Relaxed point defects in Sr3AlFO4 (I4/mcm)

Each is one defect in a periodic cell, named by the atoms that it adds and removes. Nearby atoms may have rearranged, and its site needn't be the most stable one. Unless it was free, the lattice is the bulk crystal's, which may come from another functional.

Sr in place of one O atom (Al8F8O31Sr25, charge +4), relaxed in r2SCAN+rVV10:
72
Lattice="-6.7211 -6.7211 0 6.7211 -6.7211 0 0 0 11.1299" pbc="T T T"
Sr 4.535 -7.826 0
Sr -1.091 -4.454 0.043
Sr 1.131 -8.954 0.055
Sr 1.154 -2.207 0.072
F 6.715 -6.715 0.21
F 3.366 -3.369 0.207
Sr -1.092 -11.175 0.424
O 2.365 -7.716 1.587
O 4.25 -5.829 1.612
O -2.358 -5.722 1.561
O 0.909 -4.373 1.635
O -1.01 -2.453 1.636
O 1.104 -10.896 1.667
O -0.812 -8.982 1.668
O -4.285 -7.648 1.696
Sr -0.017 -6.69 2.647
Sr -3.328 -3.379 2.647
Al 3.311 -6.771 2.734
Al -3.28 -6.643 2.74
Al 0.112 -9.974 2.817
Al -0.046 -3.409 2.777
Sr 3.245 -3.359 2.765
Sr 0.006 -0.115 2.768
O -0.938 -11.026 3.77
O 4.285 -7.738 3.859
O -2.274 -7.531 3.891
O 2.343 -5.797 3.859
O -4.168 -5.638 3.891
O 0.94 -2.423 3.859
O -0.982 -4.344 3.968
O 0.989 -9.097 4.073
Sr 1.123 -11.33 5.401
Sr -1.246 -8.962 5.398
Sr -4.455 -7.819 5.428
Sr 2.391 -7.691 5.417
F 3.326 -3.343 5.386
F 0.021 -0.036 5.389
Sr 4.549 -5.535 5.452
Sr 1.149 -4.465 5.51
Sr -1.102 -2.212 5.508
Sr -2.245 -5.613 5.59
F 2.767 -9.839 6.389
F 0.234 -7.289 6.371
O -0.8 -10.883 7.055
O 4.495 -7.544 7.143
O 2.539 -5.59 7.146
O 1.02 -2.342 7.133
O -2.44 -7.722 7.179
O -4.355 -5.81 7.174
O -0.892 -4.249 7.232
Sr 0.867 -9.197 7.99
Sr -3.554 -9.855 8.229
Sr -6.489 -6.916 8.225
Al 3.484 -6.602 8.217
Al -3.362 -6.727 8.309
Al 0.11 -3.248 8.321
Sr -0.086 -6.223 8.495
Sr -2.87 -3.447 8.499
Al -0.948 -11.034 8.789
O 2.43 -7.656 9.231
O 4.552 -5.536 9.277
O -2.374 -5.737 9.412
O 1.046 -4.221 9.444
O -0.862 -2.313 9.445
O 0.667 -11.276 9.466
O -1.198 -9.422 9.47
O -4.319 -7.682 9.467
F 3.364 -10.053 10.969
F 0.03 -6.722 10.962
Sr -2.236 -7.871 11.115
Sr -4.509 -5.599 11.114
Sr 2.256 -5.549 11.128

Sr in place of one O atom (Al8F8O31Sr25, charge -2, atomic moments summing to 0.9 μB), loosely relaxed in r2SCAN+rVV10:
72
Lattice="-6.7211 -6.7211 0 6.7211 -6.7211 0 0 0 11.1299" pbc="T T T"
Sr 1.134 -2.214 0.008
Sr -1.203 -11.231 0.06
Sr -2.32 -7.911 0.073
F 0 -6.759 0.057
F 6.684 -6.726 0.051
Sr 2.285 -5.548 0.058
Sr -1.034 -4.541 0.134
F -3.264 -3.489 0.249
F 3.265 -3.359 0.536
O 0.948 -11.092 1.635
O -0.873 -9.066 1.645
O 2.401 -7.713 1.641
O -4.432 -7.538 1.644
O 4.386 -5.879 1.618
O -0.919 -2.348 1.595
O -2.345 -5.809 1.688
O 0.842 -4.427 1.736
Al 0.029 -10.092 2.748
Sr -0.03 -6.785 2.676
Al 3.404 -6.766 2.74
Sr 6.675 -6.748 2.662
Sr 3.351 -10.086 2.795
Al -3.395 -6.685 2.775
Al -0.059 -3.324 2.779
Sr -3.342 -10.079 2.906
O 2.497 -5.712 3.832
O -0.973 -11.031 3.86
O 1.023 -9.17 3.851
O -2.477 -7.716 3.871
O 4.378 -7.696 3.882
O -4.285 -5.694 3.933
O -1.102 -4.16 3.922
O 0.962 -2.38 3.868
F -0.037 -6.639 5.181
F -3.367 -10.046 5.436
Sr 2.214 -7.734 5.367
Sr 1.123 -4.453 5.443
Sr 1.072 -11.203 5.528
Sr -4.512 -7.802 5.499
Sr -2.244 -5.566 5.54
Sr 4.491 -5.578 5.529
F 3.313 -10.032 5.574
Sr -1.102 -8.904 5.576
Sr -1.149 -2.207 5.632
F -0.015 -13.426 5.658
O -2.583 -7.711 7.106
O 2.497 -5.554 7.106
O -0.714 -4.341 7.094
O 1.039 -2.397 7.106
O -1.066 -10.972 7.153
O 4.177 -7.669 7.177
O -4.211 -5.563 7.306
Sr 2.114 -9.359 7.994
Sr 3.251 -3.348 8.104
Al -3.441 -6.802 8.338
Al 3.31 -6.592 8.295
Sr -0.075 -13.335 8.405
Sr 0.053 -6.541 8.443
Al 0.236 -3.355 8.363
Al -0.479 -9.916 8.509
Sr -2.434 -3.951 8.67
O -4.561 -7.585 9.427
O -0.727 -2.281 9.412
O 0.637 -11.024 9.511
O 2.171 -7.297 9.459
O 4.414 -5.871 9.46
O 1.36 -4.111 9.497
O -1.772 -9.545 9.632
O -2.387 -6.085 9.576
Sr 4.462 -7.909 10.991
Sr 1.173 -8.964 11.069
Sr -4.566 -5.574 11.057

Sr in place of one O atom (Al8F8O31Sr25, charge -4), loosely relaxed in r2SCAN+rVV10:
72
Lattice="-6.7211 -6.7211 0 6.7211 -6.7211 0 0 0 11.1299" pbc="T T T"
Sr -1.094 -11.162 0.015
Sr -2.3 -7.963 0.029
Sr 1.054 -2.325 0.044
F -0.011 -6.791 0.067
Sr -4.573 -5.703 0.073
Sr 2.244 -5.531 0.133
F -3.376 -3.419 0.146
F 3.251 -3.342 0.435
O 4.503 -5.891 1.519
O -0.988 -9.166 1.587
O -1.022 -2.38 1.64
O 0.981 -11.086 1.688
O 2.461 -7.668 1.72
O -4.47 -7.615 1.674
O -2.429 -5.823 1.668
O 0.683 -4.453 1.707
Sr -0.178 -6.859 2.58
Al -0.063 -10.129 2.727
Al 3.511 -6.642 2.717
Sr -3.357 -3.375 2.691
Al -3.438 -6.731 2.802
Sr 6.68 -6.731 2.845
Al -0.126 -3.348 2.825
Sr -3.357 -10.018 2.9
O 2.595 -5.508 3.737
O -1.041 -11.073 3.829
O 0.721 -9.019 3.772
O -2.515 -7.802 3.826
O 4.457 -7.5 3.915
O 0.997 -2.459 3.857
O -4.314 -5.769 3.965
O -1.201 -4.081 3.995
Sr 2.016 -7.557 4.946
F -0.152 -6.49 4.932
F 3.055 -9.677 4.955
Sr -1.107 -8.914 5.524
F -6.685 -6.695 5.529
Sr 1.1 -4.455 5.546
Sr 1.192 -11.151 5.643
F -3.381 -10.053 5.57
Sr -4.529 -7.865 5.553
Sr 4.546 -5.557 5.615
Sr -2.276 -5.481 5.702
Sr -1.346 -2.169 5.719
O 2.537 -5.636 7.125
O -0.967 -10.921 7.19
O -2.42 -7.793 7.175
O 0.845 -2.441 7.194
O -4.399 -6.069 7.291
O -0.588 -4.769 7.294
Sr 2.582 -8.603 7.487
O 4.701 -7.184 7.584
Sr -3.218 -10.022 8.26
Al 0.172 -10.067 8.371
Al -3.35 -6.966 8.385
Sr -6.566 -6.713 8.361
Al 0.014 -3.499 8.363
Sr 0.017 -6.792 8.521
Al 3.467 -6.298 8.46
Sr -3.465 -4.108 8.707
O -4.295 -7.914 9.526
O 0.746 -11.344 9.626
O -1.036 -9.21 9.554
O 2.472 -7.251 9.59
O -2.333 -6.103 9.562
O 4.124 -5.22 9.611
O 1.03 -4.319 9.578
O -0.978 -2.63 9.557
Sr 1.186 -8.95 11.016
Sr 4.472 -7.895 11.002
F -0.043 -0.136 11.014
Sr -1.149 -4.577 11.117

Sr in place of one O atom (Al8F8O31Sr25, charge +3, atomic moments summing to 0.3 μB), loosely relaxed in r2SCAN+rVV10:
72
Lattice="-6.7211 -6.7211 0 6.7211 -6.7211 0 0 0 11.1299" pbc="T T T"
Sr 4.535 -7.837 0.006
Sr 2.243 -5.552 0.002
Sr -1.116 -4.478 0.017
Sr 1.149 -2.211 0.065
Sr 1.193 -8.904 0.243
F 3.329 -3.371 0.293
F -0.002 -0.021 0.274
Sr -1.092 -11.174 0.441
O -4.281 -7.637 1.632
O 4.264 -5.819 1.608
O -2.355 -5.725 1.611
O 0.896 -4.394 1.62
O -1.021 -2.462 1.622
O 1.094 -10.917 1.697
O -0.825 -8.992 1.697
O 2.388 -7.678 1.674
Al -3.314 -6.675 2.741
Al -0.019 -3.385 2.745
Al 0.089 -10 2.845
Sr -0.02 -6.657 2.828
Al 3.361 -6.719 2.779
Sr -3.291 -3.386 2.828
Sr 3.313 -3.322 2.812
Sr 0.048 -0.047 2.807
O -0.943 -11.026 3.828
O 0.981 -2.389 3.823
O 4.356 -7.66 3.885
O -2.361 -7.626 3.891
O -4.262 -5.721 3.891
O 2.427 -5.722 3.891
O -0.947 -4.312 3.923
O 0.999 -9.089 4.018
Sr -4.432 -7.793 5.435
Sr 2.33 -7.761 5.448
Sr 1.174 -11.227 5.501
F -3.348 -10.028 5.514
Sr -1.143 -8.915 5.485
F -6.668 -6.709 5.507
Sr -2.208 -5.573 5.53
Sr 4.528 -5.557 5.487
Sr 1.163 -4.443 5.477
Sr -1.082 -2.2 5.474
F 0.038 -6.674 5.604
F -3.307 -3.333 5.596
O -0.888 -10.96 7.12
O 1.031 -2.325 7.143
O 4.382 -7.663 7.16
O -2.291 -7.644 7.247
O -4.273 -5.716 7.218
O 2.423 -5.701 7.174
O -0.87 -4.216 7.206
Sr -3.576 -9.837 8.201
Sr -6.459 -6.929 8.205
Al 3.393 -6.701 8.241
Al -3.292 -6.672 8.332
Sr -0.015 -6.216 8.281
Sr -2.897 -3.371 8.289
Al 0.104 -3.241 8.321
Sr 0.696 -9.282 8.474
Al -1.106 -11.193 8.821
O 2.395 -7.702 9.323
O 4.432 -5.679 9.325
O -4.287 -7.656 9.44
O -2.333 -5.683 9.418
O 1.051 -4.216 9.428
O -0.866 -2.297 9.431
O 0.495 -11.453 9.533
O -1.43 -9.617 9.551
F 0.02 -6.789 10.81
F 3.316 -10.062 10.85
Sr -2.234 -7.88 11.126
Sr -4.511 -5.591 11.117

Sr in place of one O atom (Al8F8O31Sr25, charge +1, atomic moments summing to 0.4 μB), loosely relaxed in r2SCAN+rVV10:
72
Lattice="-6.7211 -6.7211 0 6.7211 -6.7211 0 0 0 11.1299" pbc="T T T"
Sr 1.079 -8.938 0.034
Sr 1.122 -2.217 0.044
Sr -1.198 -11.208 0.069
Sr -2.33 -7.877 0.099
F -0.016 -6.739 0.056
Sr 2.255 -5.572 0.089
Sr -1.067 -4.519 0.114
F 3.252 -3.373 0.457
O 0.991 -11.026 1.609
O 2.444 -7.75 1.623
O -4.444 -7.522 1.647
O 4.411 -5.891 1.614
O -2.462 -5.664 1.644
O -0.998 -2.397 1.593
O -0.88 -9.052 1.689
O 0.8 -4.424 1.722
Al 3.418 -6.775 2.732
Sr -0.054 -6.74 2.729
Sr 6.691 -6.723 2.702
Al 0.049 -10.09 2.773
Sr 3.349 -10.073 2.772
Al -3.425 -6.627 2.765
Al -0.086 -3.327 2.792
Sr -3.346 -10.054 2.877
O -2.444 -7.629 3.844
O 2.474 -5.735 3.814
O -0.945 -11.052 3.869
O 1.05 -9.193 3.912
O 4.345 -7.718 3.91
O 0.938 -2.372 3.865
O -4.306 -5.668 3.96
O -1.098 -4.177 3.965
Sr 2.262 -7.721 5.333
F -0.007 -6.669 5.308
F -3.372 -10.063 5.437
Sr 1.136 -4.457 5.437
Sr -1.14 -8.918 5.517
Sr -4.506 -7.808 5.485
Sr -2.237 -5.606 5.51
Sr 4.495 -5.571 5.509
Sr 1.092 -11.216 5.551
Sr -1.138 -2.192 5.618
F -0.012 -13.418 5.679
F 3.332 -10.059 5.847
O -2.547 -7.748 7.101
O 2.428 -5.664 7.137
O 1.058 -2.364 7.132
O -1.051 -10.99 7.157
O 4.159 -7.732 7.242
O -0.659 -4.406 7.212
O -4.205 -5.606 7.376
Sr 2.079 -9.286 8.035
Sr 3.254 -3.386 8.181
Al 3.358 -6.589 8.321
Al 0.253 -3.31 8.336
Sr -0.005 -13.253 8.393
Al -3.376 -6.858 8.352
Sr 0.059 -6.549 8.403
Al -0.492 -9.916 8.475
Sr -2.499 -3.996 8.474
O -0.847 -2.471 9.43
O 0.706 -10.923 9.463
O -4.445 -7.636 9.493
O 2.265 -7.437 9.459
O -2.233 -6.039 9.484
O 4.395 -5.793 9.468
O 1.15 -4.26 9.504
O -1.692 -9.45 9.639
F -3.339 -3.391 10.839
Sr 4.491 -7.863 11.025
F 6.696 -6.718 11.07
Sr -4.559 -5.56 11.063

Sr in place of one O atom (Al8F8O31Sr25, charge -1, atomic moments summing to 0.5 μB), loosely relaxed in r2SCAN+rVV10:
72
Lattice="-6.7211 -6.7211 0 6.7211 -6.7211 0 0 0 11.1299" pbc="T T T"
F 6.681 -6.745 0.021
Sr 1.121 -2.217 0.028
Sr -1.201 -11.235 0.066
Sr -2.306 -7.906 0.069
F 0.003 -6.762 0.066
Sr 2.267 -5.563 0.078
Sr -1.044 -4.562 0.13
F -3.275 -3.496 0.116
F 3.239 -3.366 0.497
O 0.959 -11.087 1.628
O -0.879 -9.075 1.645
O 2.411 -7.722 1.64
O -4.425 -7.529 1.637
O 4.387 -5.881 1.613
O -0.954 -2.389 1.588
O -2.355 -5.763 1.683
O 0.809 -4.44 1.732
Al 0.033 -10.097 2.748
Sr -0.03 -6.796 2.704
Al 3.406 -6.765 2.74
Sr 6.674 -6.734 2.674
Sr 3.347 -10.074 2.79
Al -3.391 -6.668 2.77
Al -0.07 -3.331 2.79
Sr -3.328 -10.066 2.895
O 2.487 -5.711 3.826
O -0.968 -11.038 3.858
O 1.022 -9.167 3.854
O -2.459 -7.695 3.86
O 4.379 -7.693 3.884
O -4.275 -5.683 3.937
O 0.961 -2.378 3.858
O -1.093 -4.158 3.961
F -0.033 -6.635 5.242
F -3.376 -10.051 5.436
Sr 2.227 -7.727 5.365
Sr 1.129 -4.452 5.439
Sr 1.082 -11.207 5.526
Sr -4.5 -7.795 5.48
Sr -2.242 -5.568 5.546
Sr 4.487 -5.571 5.52
F 3.317 -10.03 5.599
Sr -1.112 -8.914 5.559
Sr -1.156 -2.186 5.616
F -0.01 -13.419 5.668
O -2.574 -7.74 7.101
O 2.474 -5.564 7.132
O 1.052 -2.365 7.1
O -1.071 -10.975 7.164
O 4.189 -7.654 7.179
O -0.707 -4.351 7.203
O -4.197 -5.587 7.333
Sr 2.094 -9.287 7.978
Sr 3.254 -3.372 8.13
Al -3.388 -6.822 8.346
Al 3.332 -6.588 8.304
Al 0.237 -3.287 8.323
Sr -0.048 -13.257 8.393
Sr 0.125 -6.544 8.392
Al -0.477 -9.906 8.512
Sr -2.541 -3.945 8.616
O -0.78 -2.385 9.437
O 0.667 -11.012 9.506
O -4.491 -7.604 9.461
O 2.219 -7.308 9.49
O -2.278 -6.058 9.537
O 4.422 -5.843 9.458
O 1.151 -4.219 9.5
O -1.768 -9.546 9.642
Sr 4.448 -7.903 10.983
Sr 1.158 -8.961 11.081
Sr -4.569 -5.587 11.073

Sr in place of one O atom (Al8F8O31Sr25, charge -3, atomic moments summing to 0.4 μB), loosely relaxed in r2SCAN+rVV10:
72
Lattice="-6.7211 -6.7211 0 6.7211 -6.7211 0 0 0 11.1299" pbc="T T T"
Sr -1.086 -11.163 0.016
Sr -2.286 -7.957 0.036
Sr -1.143 -4.565 0.008
Sr 1.061 -2.317 0.046
F -0.007 -6.78 0.057
Sr -4.563 -5.716 0.077
Sr 2.25 -5.521 0.129
F -3.38 -3.462 0.138
F 3.265 -3.334 0.431
O 4.49 -5.888 1.528
O -0.961 -9.15 1.601
O -1.027 -2.379 1.638
O 0.962 -11.124 1.681
O 2.443 -7.674 1.715
O -4.467 -7.619 1.681
O -2.415 -5.833 1.675
O 0.704 -4.433 1.709
Sr -0.148 -6.844 2.578
Al -0.058 -10.149 2.724
Sr 3.339 -10.088 2.719
Al 3.497 -6.654 2.716
Al -3.432 -6.734 2.804
Sr 6.669 -6.743 2.826
Al -0.129 -3.342 2.824
Sr -3.369 -10.028 2.903
O 2.568 -5.533 3.743
O -1.045 -11.073 3.841
O 0.796 -9.099 3.783
O -2.513 -7.79 3.853
O 4.431 -7.531 3.919
O 0.975 -2.449 3.874
O -4.307 -5.759 3.961
O -1.191 -4.095 3.993
Sr 2.029 -7.594 4.948
F -0.164 -6.521 4.958
F 3.13 -9.778 5.065
Sr -1.101 -8.918 5.526
F -6.701 -6.724 5.499
Sr 1.085 -4.458 5.544
Sr 1.145 -11.181 5.604
Sr -4.527 -7.872 5.553
Sr 4.525 -5.563 5.61
Sr -2.3 -5.496 5.633
F 3.335 -3.34 5.586
Sr -1.32 -2.163 5.736
O 2.491 -5.682 7.116
O -0.952 -10.925 7.185
O -2.396 -7.771 7.174
O 0.863 -2.424 7.2
O -4.382 -6.045 7.277
O -0.718 -4.639 7.282
Sr 2.572 -8.584 7.489
O 4.699 -7.181 7.571
Sr -3.204 -10.01 8.274
Al 0.169 -10.056 8.369
Al -3.344 -6.953 8.379
Sr -6.567 -6.692 8.37
Al 0.031 -3.463 8.375
Sr -0.012 -6.724 8.503
Al 3.46 -6.298 8.453
Sr -3.41 -4.096 8.684
O -4.293 -7.903 9.515
O -0.975 -2.608 9.549
O 0.791 -11.317 9.621
O -1.037 -9.212 9.559
O 2.445 -7.235 9.579
O -2.348 -6.081 9.571
O 4.136 -5.224 9.598
O 1.024 -4.327 9.561
Sr 1.198 -8.941 10.992
Sr 4.46 -7.898 11.001
F -0.044 -0.128 11.013

Al in place of one F atom (Al9F7O32Sr24, charge +2), loosely relaxed in r2SCAN+rVV10:
72
Lattice="-6.7211 -6.7211 0 6.7211 -6.7211 0 0 0 11.1299" pbc="T T T"
Sr -4.448 -5.605 0.064
Sr 1.169 -2.235 0.133
Sr -1.242 -11.051 0.306
Sr 4.243 -7.962 0.266
O 1.024 -10.902 1.642
O -2.358 -5.734 1.626
O -0.919 -8.998 1.683
O -4.221 -7.692 1.696
O 2.241 -7.674 1.682
O 4.099 -5.714 1.71
O 0.936 -4.383 1.657
O -1.077 -2.559 1.668
Sr -0.019 -13.412 2.724
Al 0.039 -9.975 2.809
Al -3.261 -6.696 2.793
Sr -0.026 -6.712 2.812
Al 3.192 -6.726 2.841
Al -0.034 -3.45 2.795
Sr 3.284 -3.365 2.826
Sr -3.373 -3.409 2.9
O -0.941 -11.029 3.832
O 4.213 -7.71 3.887
O -4.242 -5.715 3.887
O 0.958 -2.442 3.855
O 0.957 -9.08 4.022
O -2.296 -7.608 3.968
O 2.263 -5.813 4.024
O -0.942 -4.384 3.989
F -6.709 -6.726 5.238
F -3.352 -10.073 5.43
Sr -4.402 -7.852 5.395
Sr -1.149 -2.25 5.433
Sr 1.143 -11.183 5.472
Sr 4.428 -5.584 5.456
F -3.356 -3.369 5.536
Sr -1.107 -8.967 5.628
Sr 2.214 -7.863 5.694
Sr -2.189 -5.595 5.654
Sr 1.128 -4.467 5.665
F 0.031 -6.716 5.941
O -1.021 -11.13 7.111
O 1.061 -2.331 7.119
O -2.447 -7.767 7.25
O 4.344 -7.682 7.161
O -4.295 -5.77 7.171
O -1.037 -4.019 7.337
O 1.086 -9.46 7.417
O 2.564 -5.609 7.387
Sr -6.562 -6.747 7.589
Sr -3.336 -3.388 8.21
Sr -3.389 -9.97 8.32
Al -0.084 -10.381 8.396
Al -3.379 -6.746 8.351
Al 3.511 -6.722 8.398
Al 0.044 -3.058 8.371
Sr 0.041 -6.59 8.453
O -2.368 -5.782 9.432
O -0.56 -1.657 9.423
O 0.466 -11.794 9.468
O -4.294 -7.697 9.524
O 2.415 -7.573 9.499
O 0.819 -4.122 9.54
O -0.904 -9.34 9.56
O 4.639 -6.04 9.639
Al 6.307 -6.618 10.159
F 3.295 -10.116 10.772
F -0.011 -6.696 11.017
Sr 1.092 -8.913 11.089
Sr -2.225 -7.84 11.097
Sr 2.197 -5.545 11.103
Sr -1.152 -4.494 11.128
F 3.329 -3.358 11.06

Al in place of one F atom (Al9F7O32Sr24, charge +4), loosely relaxed in r2SCAN+rVV10:
72
Lattice="-6.7211 -6.7211 0 6.7211 -6.7211 0 0 0 11.1299" pbc="T T T"
Sr -1.241 -11.057 0.195
Sr 4.333 -7.957 0.193
Sr -4.35 -5.479 0.186
Sr 1.225 -2.372 0.191
O 0.858 -11.032 1.648
O 2.287 -7.663 1.65
O -4.33 -7.572 1.646
O 4.309 -5.857 1.645
O -0.873 -2.405 1.648
O -0.947 -9.009 1.651
O -2.301 -5.77 1.651
O 0.941 -4.424 1.65
Sr -0.01 -13.426 2.766
Al -0.034 -9.989 2.806
Al -3.282 -6.687 2.804
Sr -0.008 -6.72 2.804
Al 3.266 -6.747 2.804
Al 0.021 -3.447 2.803
Sr -3.364 -3.363 2.933
Sr 3.353 -3.365 2.93
O -1.044 -10.937 3.896
O 4.205 -7.761 3.898
O -4.217 -5.675 3.902
O 1.037 -2.51 3.897
O 0.949 -9.077 3.969
O -2.37 -7.673 3.964
O 2.355 -5.761 3.965
O -0.965 -4.355 3.966
F 6.718 -6.72 5.121
Sr 1.128 -11.124 5.429
Sr -4.415 -7.856 5.43
Sr 4.405 -5.587 5.432
Sr -1.141 -2.307 5.432
F 3.353 -10.075 5.559
F 3.354 -3.361 5.55
Sr -1.148 -8.942 5.667
Sr 2.217 -7.851 5.672
Sr -2.23 -5.579 5.675
Sr 1.129 -4.495 5.674
F -0.009 -6.718 5.941
O -1.015 -11.129 7.153
O 4.407 -7.723 7.155
O -4.415 -5.703 7.154
O 1 -2.309 7.153
O 1.062 -9.38 7.405
O -2.675 -7.79 7.403
Sr -6.719 -6.719 7.359
O 2.662 -5.641 7.404
O -1.081 -4.048 7.409
Sr 3.352 -10.074 8.224
Sr 3.348 -3.353 8.22
Al -0.06 -10.332 8.405
Al 3.608 -6.766 8.404
Al -3.622 -6.665 8.403
Al 0.044 -3.1 8.407
Sr -0.004 -6.732 8.461
O -0.875 -9.254 9.535
O 2.532 -7.581 9.535
O -2.542 -5.861 9.535
O 0.862 -4.173 9.537
O 0.51 -11.678 9.583
O -4.975 -7.236 9.578
O 4.953 -6.194 9.587
O -0.536 -1.754 9.585
Al 6.709 -6.717 9.765
F 3.355 -10.079 10.856
F 3.354 -3.355 10.874
F -0.005 -6.719 10.995
Sr 1.119 -8.925 11.117
Sr -2.21 -7.84 11.121
Sr 2.196 -5.591 11.114
Sr -1.131 -4.516 11.112

Al in place of one F atom (Al9F7O32Sr24, charge -2), loosely relaxed in r2SCAN+rVV10:
72
Lattice="-6.7211 -6.7211 0 6.7211 -6.7211 0 0 0 11.1299" pbc="T T T"
Sr 2.285 -5.514 0.04
Sr 1.263 -8.874 0.076
Sr -2.167 -7.858 0.062
F 0.045 -6.681 0.108
Sr -1.115 -4.494 0.066
Sr 1.146 -2.235 0.06
Sr -1.075 -11.085 0.159
F -3.238 -3.332 0.349
F -3.371 -9.939 0.515
O 1.001 -11.069 1.724
O -4.417 -7.611 1.666
O 2.378 -7.625 1.75
O -2.358 -5.837 1.721
O 4.401 -5.799 1.677
O 0.907 -4.367 1.713
O -0.878 -2.343 1.656
O -0.836 -9.037 1.761
Sr 0.05 -6.73 2.723
Sr 0.015 -0.016 2.679
Al 0.031 -10.12 2.842
Sr 3.32 -10.11 2.841
Al -3.404 -6.756 2.799
Al 3.419 -6.716 2.804
Al -0.016 -3.352 2.805
Sr 3.346 -3.391 2.906
O -2.53 -7.792 3.931
O 4.336 -7.717 3.928
O 2.482 -5.718 3.917
O -1.009 -4.296 3.913
O 0.958 -2.428 3.943
O -0.981 -11.065 3.952
O 1.038 -9.273 3.971
O -4.364 -5.826 3.966
F -0.025 -6.776 5.293
F -3.391 -3.531 5.42
Sr -4.513 -7.874 5.523
Sr 2.183 -7.944 5.507
Sr -2.236 -5.684 5.51
Sr 1.083 -4.585 5.535
F 3.246 -3.376 5.483
Sr -1.17 -2.316 5.544
Sr -1.125 -8.977 5.574
Sr 4.441 -5.647 5.564
Sr 1.089 -11.287 5.655
F -0.039 -0.073 5.764
O 3.967 -8.181 7.048
O 2.268 -5.992 7.107
O -1.459 -10.688 7.186
O 0.919 -9.265 7.169
O -2.303 -7.655 7.193
O -0.972 -4.488 7.167
O 0.929 -2.598 7.186
O -4.252 -5.835 7.258
Al 3.434 -6.902 8.142
Sr 3.162 -3.164 8.194
Al -0.063 -3.552 8.337
Sr -3.289 -3.462 8.282
Sr 0.137 -6.825 8.44
Al -3.198 -6.721 8.367
Sr 0.437 -0.485 8.364
Al 0.168 -10.142 8.546
Al 5.222 -5.227 8.527
O -0.992 -2.535 9.433
O -4.136 -7.786 9.459
O -2.311 -5.787 9.545
O 0.888 -4.433 9.499
O 1.536 -10.587 9.62
O -0.693 -8.958 9.606
O 2.566 -7.512 9.564
O 3.941 -4.8 9.676
Sr 4.585 -7.814 11.101
Sr -4.49 -5.563 11.127

Al in place of one F atom (Al9F7O32Sr24, charge -4), loosely relaxed in r2SCAN+rVV10:
72
Lattice="-6.7211 -6.7211 0 6.7211 -6.7211 0 0 0 11.1299" pbc="T T T"
Sr 1.181 -8.939 0.012
Sr -2.276 -7.844 0.008
Sr 2.114 -5.559 0.041
Sr 4.427 -7.9 0.111
Sr -1.498 -10.872 0.215
F -3.273 -3.365 0.459
F 3.066 -3.201 0.605
O -0.868 -8.928 1.75
O 2.242 -7.611 1.717
O -4.505 -7.494 1.66
O -2.298 -5.902 1.672
O 0.725 -4.551 1.706
O -0.82 -2.284 1.713
O 1.023 -10.912 1.762
O 4.188 -5.703 1.821
Sr -0.021 -13.274 2.487
Al 0.036 -9.964 2.841
Al -3.39 -6.718 2.764
Sr -0.068 -6.707 2.767
Al 3.236 -6.739 2.849
Al -0.019 -3.411 2.781
Sr 3.278 -10.092 2.89
Sr 3.32 -3.445 2.962
O -0.994 -10.934 3.892
O -2.512 -7.768 3.913
O 4.141 -7.804 3.915
O -4.218 -5.674 3.924
O -1.098 -4.271 3.903
O 1.01 -9.108 4.028
O 2.377 -5.744 4.013
O 1.071 -2.655 3.953
F 0.022 -0.051 5.098
Sr -1.154 -2.301 5.418
F -3.318 -10.1 5.537
Sr -4.462 -7.914 5.452
F -0.007 -6.728 5.499
Sr 4.512 -5.627 5.505
Sr 1.146 -11.207 5.586
Sr -1.049 -8.99 5.634
Sr -2.261 -5.656 5.582
F -3.38 -3.383 5.618
Sr 2.251 -7.813 5.711
Sr 1.124 -4.558 5.665
O -0.854 -11.108 7.088
O -2.304 -7.656 7.142
O 4.378 -7.645 7.068
O -4.37 -6.013 7.092
O -1.023 -4.33 7.068
O 0.917 -9.163 7.205
O 2.616 -5.723 7.183
O 0.96 -2.581 7.208
Sr 0.043 -0.334 7.646
Sr -3.259 -10.039 8.113
Sr 3.479 -9.775 8.223
Al -3.366 -6.835 8.338
Al -0.094 -3.539 8.328
Sr 0.093 -6.988 8.445
Al 3.708 -6.458 8.549
Al 0.14 -10.435 8.565
O -3.911 -8.135 9.4
O 0.736 -4.579 9.437
O 1.704 -10.451 9.45
O -0.816 -9.178 9.528
O 2.583 -7.536 9.513
O -2.441 -5.865 9.481
O -1.156 -2.728 9.471
O 3.701 -4.987 9.63
Al -0.303 -12.951 10.053
Sr 1.054 -2.116 10.946
F -0.045 -6.794 11.037
Sr -4.519 -5.443 11.051
Sr -1.171 -4.554 11.108
